Relaxed structures: Ag2HgO4

In Ag2HgO4, one Ag atom in 8 was replaced by Cu, Zn or Cd. All runs used one cell of 28 atoms, in which the atoms and the lattice relaxed.

Ag2HgO4 (I41/a), relaxed in HSE06:
{"group": "I4_1/a", "origin": 2, "cell": {"a": 5.971, "c": 10.054}, "sites": [["Ag", "8c", 0, 0, 0], ["Hg", "4b", 0, 0.25, 0.625], ["O", "16f", 0.1534, 0.0394, 0.8269]]}

Ag2HgO4 (I41/a), relaxed in r2SCAN+D4:
{"group": "I4_1/a", "origin": 2, "cell": {"a": 5.93, "c": 10.091}, "sites": [["Ag", "8c", 0, 0, 0], ["Hg", "4b", 0, 0.25, 0.625], ["O", "16f", 0.151, 0.4553, 0.8252]]}

Cu substituting for Ag in Ag2HgO4 (I41/a), 1 in 8, relaxed in HSE06:
28
Lattice="-3.0131 3.0252 -4.9909 2.9511 -2.976 -4.9278 -5.9144 -5.9513 -0.0071" pbc="T T T"
Ag -0.044 -1.453 -8.663
O -4.391 -3.827 -8.002
O -1.783 -2.062 -7.94
Hg -2.972 0.072 -7.465
Hg -3.021 -5.922 -7.431
O -6.776 -4.599 -7.059
O 0.854 -1.232 -6.901
Ag -1.511 -2.951 -6.194
Ag -4.517 -2.945 -6.235
O -3.877 -4.67 -5.487
O -2.075 -1.201 -5.464
O -3.876 1.301 -5.49
O -2.161 -7.254 -5.336
Hg -5.916 -5.932 -4.964
Hg -0.05 -5.974 -4.923
O -7.181 -3.854 -4.499
O -4.714 -2.046 -4.485
O -1.239 -3.841 -4.448
O 1.369 -2.076 -4.386
Cu -2.962 -7.439 -3.702
Ag -2.978 -4.449 -3.725
Ag -2.987 -1.463 -3.73
O -4.707 -5.024 -2.969
O -1.259 -0.88 -2.976
O -2.098 -4.228 -1.97
O -3.898 -1.726 -1.996
Ag -4.437 -5.951 -1.238
Ag -1.456 0.019 -1.225

Cu substituting for Ag in Ag2HgO4 (I41/a), 1 in 8, relaxed in PBEsol:
28
Lattice="-2.9906 2.9961 -5.0363 2.9258 -2.9518 -4.9733 -5.8624 -5.894 -0.0118" pbc="T T T"
Ag -0.051 -1.444 -8.743
O -4.329 -3.829 -8.061
O -1.807 -2.017 -7.997
Hg -3 -5.864 -7.514
Hg -2.95 0.069 -7.525
O -6.742 -4.588 -7.145
O 0.867 -1.193 -6.981
Ag -4.478 -2.919 -6.293
Ag -1.499 -2.926 -6.253
O -3.865 -4.659 -5.524
O -2.032 -1.159 -5.502
O -3.881 1.256 -5.524
O -2.119 -7.158 -5.372
Hg -5.861 -5.882 -5.003
Hg -0.049 -5.921 -4.98
O -7.093 -3.847 -4.558
O -1.191 -3.835 -4.508
O -4.707 -1.994 -4.543
O 1.331 -2.023 -4.444
Ag -2.948 -4.408 -3.762
Ag -2.962 -1.45 -3.766
Cu -2.935 -7.371 -3.74
O -4.694 -4.948 -2.985
O -1.217 -0.906 -2.989
O -2.044 -4.156 -2.008
O -3.892 -1.741 -2.03
Ag -4.398 -5.895 -1.254
Ag -1.446 0.019 -1.239

Cu substituting for Ag in Ag2HgO4 (I41/a), 1 in 8, relaxed in r2SCAN:
28
Lattice="-3.0077 3.0138 -5.0475 2.9394 -2.9663 -4.9807 -5.8854 -5.9185 -0.0119" pbc="T T T"
Ag -0.052 -1.449 -8.758
O -4.36 -3.822 -8.092
O -1.812 -2.045 -8.023
Hg -3.012 -5.891 -7.519
Hg -2.965 0.073 -7.545
O -6.748 -4.595 -7.153
O 0.851 -1.204 -6.981
Ag -4.5 -2.928 -6.309
Ag -1.506 -2.937 -6.264
Ag 1.487 -2.947 -6.218
O -3.864 -4.67 -5.547
O -2.06 -1.166 -5.523
O -3.879 1.271 -5.546
O -2.15 -7.198 -5.386
Hg -5.886 -5.902 -5.02
Hg -0.047 -5.948 -4.982
O -7.128 -3.842 -4.559
O -1.201 -3.829 -4.505
O -4.723 -2.02 -4.544
O 1.347 -2.053 -4.435
Ag -2.961 -4.426 -3.77
Ag -2.976 -1.454 -3.773
Cu -2.945 -7.403 -3.746
O -4.71 -4.985 -3
O -1.229 -0.889 -3.003
O -2.073 -4.179 -2.001
O -3.893 -1.742 -2.024
Ag -4.415 -5.92 -1.256

Cu substituting for Ag in Ag2HgO4 (I41/a), 1 in 8, relaxed in r2SCAN+D4:
28
Lattice="-2.9971 3.0007 -5.0291 2.9285 -2.9541 -4.9627 -5.8658 -5.8953 -0.0126" pbc="T T T"
Ag -0.054 -1.444 -8.726
O -4.341 -3.802 -8.07
O -1.812 -2.048 -8.002
Hg -3.001 -5.87 -7.493
Hg -2.956 0.072 -7.517
O -6.716 -4.583 -7.12
O 0.837 -1.196 -6.949
Ag -4.483 -2.918 -6.286
Ag -1.502 -2.926 -6.241
Ag 1.479 -2.934 -6.196
O -3.841 -4.656 -5.533
O -2.063 -1.157 -5.511
O -3.859 1.261 -5.533
O -2.154 -7.164 -5.375
Hg -5.868 -5.877 -5.002
Hg -0.048 -5.924 -4.965
O -7.101 -3.82 -4.536
O -1.192 -3.804 -4.481
O -4.71 -2.022 -4.52
O 1.337 -2.05 -4.412
Ag -2.949 -4.408 -3.756
Ag -2.966 -1.449 -3.76
Cu -2.936 -7.374 -3.733
O -4.697 -4.973 -2.997
O -1.222 -0.876 -3
O -2.073 -4.159 -1.987
O -3.869 -1.741 -2.009
Ag -4.4 -5.897 -1.252

Zn substituting for Ag in Ag2HgO4 (I41/a), 1 in 8, spin-polarized, relaxed in HSE06:
28
Lattice="-2.9839 2.999 -4.9787 2.9592 -2.9834 -4.956 -5.9659 -6.005 -0.0047" pbc="T T T"
Ag -0.039 -1.477 -8.679
O -4.33 -3.851 -7.991
O -1.766 -2.118 -7.963
Hg -2.96 0.03 -7.463
Hg -3.015 -5.986 -7.444
O -6.825 -4.724 -6.953
O 0.855 -1.249 -6.923
Ag -4.496 -2.995 -6.224
Ag -1.51 -2.99 -6.208
Ag 1.476 -2.985 -6.192
O -2.16 -7.261 -5.468
O -3.874 -4.731 -5.493
O -2.094 -1.246 -5.478
O -3.866 1.262 -5.485
Hg -5.97 -5.999 -4.977
Hg -0.059 -6.01 -4.953
O -1.254 -3.861 -4.453
O -4.719 -2.115 -4.463
O -7.252 -3.824 -4.437
O 1.311 -2.129 -4.425
Zn -3.001 -7.492 -3.721
Ag -2.98 -4.503 -3.737
Ag -2.989 -1.498 -3.73
O -4.692 -5.177 -3.028
O -1.26 -0.881 -2.997
O -2.113 -4.258 -1.975
O -3.884 -1.751 -1.982
Ag -4.48 -6 -1.243

Zn substituting for Ag in Ag2HgO4 (I41/a), 1 in 8, spin-polarized, relaxed in PBEsol:
28
Lattice="-2.9449 2.9532 -5.0424 2.931 -2.9539 -5.035 -5.8928 -5.9241 -0.0082" pbc="T T T"
Ag -0.033 -1.471 -8.809
O -4.241 -3.865 -8.072
O -1.774 -2.057 -8.048
Hg -2.97 -5.918 -7.557
Hg -2.91 0.027 -7.567
O -6.788 -4.701 -7.093
O 0.894 -1.205 -7.061
Ag -4.43 -2.966 -6.313
Ag -1.484 -2.96 -6.3
Ag 1.462 -2.954 -6.288
O -2.073 -7.144 -5.516
O -3.862 -4.716 -5.54
O -2.024 -1.206 -5.528
O -3.873 1.2 -5.524
Hg -5.891 -5.927 -5.052
Hg -0.058 -5.948 -5.034
O -1.194 -3.864 -4.553
O -4.69 -2.053 -4.556
O -7.124 -3.833 -4.533
O 1.273 -2.056 -4.529
Zn -2.958 -7.399 -3.783
Ag -2.935 -4.45 -3.792
Ag -2.949 -1.483 -3.783
O -4.668 -5.057 -3.041
O -1.209 -0.914 -3.01
O -2.026 -4.167 -2.042
O -3.875 -1.761 -2.038
Ag -4.423 -5.922 -1.266

Zn substituting for Ag in Ag2HgO4 (I41/a), 1 in 8, spin-polarized, relaxed in r2SCAN:
28
Lattice="-2.9702 2.9823 -5.0452 2.9393 -2.9719 -5.0214 -5.9186 -5.9633 -0.0116" pbc="T T T"
Ag -0.044 -1.476 -8.796
O -4.294 -3.848 -8.092
O -1.79 -2.093 -8.057
Hg -2.996 -5.953 -7.55
Hg -2.94 0.033 -7.563
O -6.791 -4.709 -7.086
O 0.864 -1.218 -7.03
Ag -4.467 -2.976 -6.312
Ag -1.5 -2.974 -6.293
Ag 1.467 -2.972 -6.274
O -3.864 -4.73 -5.556
O -2.127 -7.203 -5.511
O -2.06 -1.21 -5.54
O -3.868 1.225 -5.546
Hg -5.923 -5.958 -5.047
Hg -0.06 -5.981 -5.023
O -1.21 -3.855 -4.528
O -7.168 -3.825 -4.521
O -4.715 -2.083 -4.54
O 1.294 -2.1 -4.494
Zn -2.974 -7.447 -3.776
Ag -2.956 -4.472 -3.79
Ag -2.97 -1.488 -3.782
O -4.69 -5.114 -3.055
O -1.225 -0.893 -3.024
O -2.072 -4.201 -2.019
O -3.88 -1.767 -2.024
Ag -4.444 -5.961 -1.265

Zn substituting for Ag in Ag2HgO4 (I41/a), 1 in 8, spin-polarized, relaxed in r2SCAN+D4:
28
Lattice="-2.9587 2.9698 -5.0297 2.9227 -2.9569 -5.0013 -5.9007 -5.946 -0.0132" pbc="T T T"
Ag -0.051 -1.468 -8.765
O -4.281 -3.829 -8.072
O -1.795 -2.095 -8.037
Hg -2.993 -5.933 -7.519
Hg -2.933 0.033 -7.54
O -6.759 -4.7 -7.056
O 0.845 -1.208 -6.997
Ag -4.455 -2.967 -6.292
Ag -1.5 -2.963 -6.271
Ag 1.454 -2.958 -6.25
O -2.142 -7.171 -5.498
O -3.845 -4.718 -5.545
O -2.065 -1.2 -5.529
O -3.844 1.214 -5.536
Hg -0.068 -5.958 -5.001
Hg -5.908 -5.938 -5.036
O -7.143 -3.805 -4.5
O -1.205 -3.83 -4.504
O -4.704 -2.087 -4.518
O 1.281 -2.096 -4.469
Zn -2.971 -7.42 -3.763
Ag -2.949 -4.457 -3.776
Ag -2.961 -1.484 -3.77
O -4.68 -5.109 -3.053
O -1.219 -0.882 -3.022
O -2.079 -4.182 -2.004
O -3.858 -1.768 -2.011
Ag -4.432 -5.942 -1.262

Cd substituting for Ag in Ag2HgO4 (I41/a), 1 in 8, spin-polarized, relaxed in HSE06:
28
Lattice="-2.9641 3.0104 -4.9153 3.0051 -3.0106 -4.938 -6.1182 -6.1731 0.022" pbc="T T T"
Ag -0.027 -1.507 -8.609
O -4.22 -3.908 -7.907
O -1.726 -2.252 -7.939
Hg -3.047 -6.083 -7.377
O 0.834 -1.3 -6.85
O -6.965 -4.957 -6.653
Ag -1.523 -3.068 -6.153
Ag 1.461 -3.044 -6.172
Ag -4.507 -3.091 -6.133
O -2.198 -7.352 -5.631
O -3.879 -4.836 -5.456
O -2.198 -1.338 -5.47
O -3.866 1.247 -5.449
Hg -6.013 -0.076 -4.912
Hg 0.002 -0.052 -4.928
O -1.319 -3.883 -4.367
O -4.761 -2.261 -4.35
O 1.175 -2.227 -4.398
O -7.513 -3.732 -4.254
Cd -3.1 -7.659 -3.684
Ag -3.018 -4.628 -3.696
Ag -3.025 -1.562 -3.684
O -4.655 -5.566 -3.092
O -1.289 -0.863 -3.018
Hg -0.037 -3.049 -2.456
O -2.184 -4.372 -1.919
O -3.853 -1.787 -1.898
Ag -4.602 -6.154 -1.215

Cd substituting for Ag in Ag2HgO4 (I41/a), 1 in 8, spin-polarized, relaxed in PBEsol:
28
Lattice="-2.8911 2.9287 -5.0462 2.9707 -2.9403 -5.0995 -5.9992 -6.0084 0.0397" pbc="T T T"
Ag 0.026 -1.476 -8.871
O -1.699 -2.08 -8.087
O -4.054 -3.927 -8.041
O 0.969 -1.202 -7.144
O -6.906 -4.876 -6.931
Ag 1.46 -2.962 -6.363
Ag -4.395 -3.026 -6.303
Ag -1.467 -2.994 -6.333
O -2.027 -7.12 -5.695
O -3.903 -4.786 -5.521
O -2.051 -1.263 -5.543
O -3.871 1.165 -5.512
Hg 0.002 -0.009 -5.095
Hg -5.89 -0.086 -5.023
O -1.235 -3.908 -4.579
O 1.119 -2.061 -4.625
O -7.233 -3.826 -4.459
O -4.699 -2.122 -4.545
Cd -3.021 -7.463 -3.79
Ag -2.961 -4.512 -3.794
Ag -2.953 -1.524 -3.783
O -4.672 -5.23 -3.068
O -1.206 -0.926 -3.021
Hg -5.907 -3.038 -2.472
Hg -0.015 -2.962 -2.543
O -2.034 -4.212 -2.054
O -3.855 -1.785 -2.023
Ag -4.507 -5.992 -1.24

Cd substituting for Ag in Ag2HgO4 (I41/a), 1 in 8, spin-polarized, relaxed in r2SCAN:
28
Lattice="-2.9175 2.9572 -5.0417 2.9721 -2.9596 -5.0749 -6.0358 -6.0655 0.03" pbc="T T T"
Ag 0.002 -1.486 -8.844
O -4.121 -3.914 -8.054
O -1.727 -2.132 -8.09
O 0.916 -1.22 -7.094
O -6.92 -4.904 -6.91
Ag -4.443 -3.047 -6.291
Ag -1.493 -3.016 -6.316
Ag 1.457 -2.985 -6.341
O -2.102 -7.193 -5.692
O -2.099 -1.273 -5.555
O -3.903 -4.811 -5.538
O -3.861 1.185 -5.536
Hg -0.003 -0.009 -5.069
Hg -5.93 -0.079 -5.027
O 1.135 -2.117 -4.578
O -1.259 -3.9 -4.541
O -4.732 -2.166 -4.515
O -7.302 -3.811 -4.435
Cd -3.052 -7.527 -3.78
Ag -2.988 -4.546 -3.787
Ag -2.979 -1.536 -3.778
O -4.692 -5.326 -3.092
O -1.226 -0.906 -3.041
Hg -5.955 -3.063 -2.488
Hg -0.028 -2.993 -2.53
O -2.097 -4.256 -2.02
O -3.859 -1.799 -2.001
Ag -4.538 -6.047 -1.242

Cd substituting for Ag in Ag2HgO4 (I41/a), 1 in 8, spin-polarized, relaxed in r2SCAN+D4:
28
Lattice="-2.9021 2.9462 -5.0297 2.9589 -2.9498 -5.065 -6.0054 -6.043 0.0307" pbc="T T T"
Ag 0.005 -1.483 -8.826
O -1.719 -2.133 -8.078
O -4.093 -3.891 -8.039
O 0.911 -1.211 -7.076
O -6.882 -4.891 -6.891
Ag -4.42 -3.037 -6.275
Ag -1.484 -3.005 -6.302
Ag 1.452 -2.974 -6.329
O -2.091 -7.163 -5.683
O -3.879 -4.8 -5.528
O -2.095 -1.265 -5.548
O -3.838 1.174 -5.528
Hg -5.9 -0.079 -5.021
Hg -0.003 -0.009 -5.049
O 1.125 -2.12 -4.565
O -1.249 -3.878 -4.526
O -4.713 -2.168 -4.498
O -7.259 -3.793 -4.421
Cd -3.036 -7.5 -3.772
Ag -2.973 -4.528 -3.779
Ag -2.963 -1.53 -3.77
O -4.673 -5.311 -3.088
O -1.213 -0.893 -3.041
Hg -5.924 -3.052 -2.49
Hg -0.027 -2.982 -2.519
O -2.089 -4.235 -2.011
O -3.832 -1.796 -1.991
Ag -4.515 -6.025 -1.239
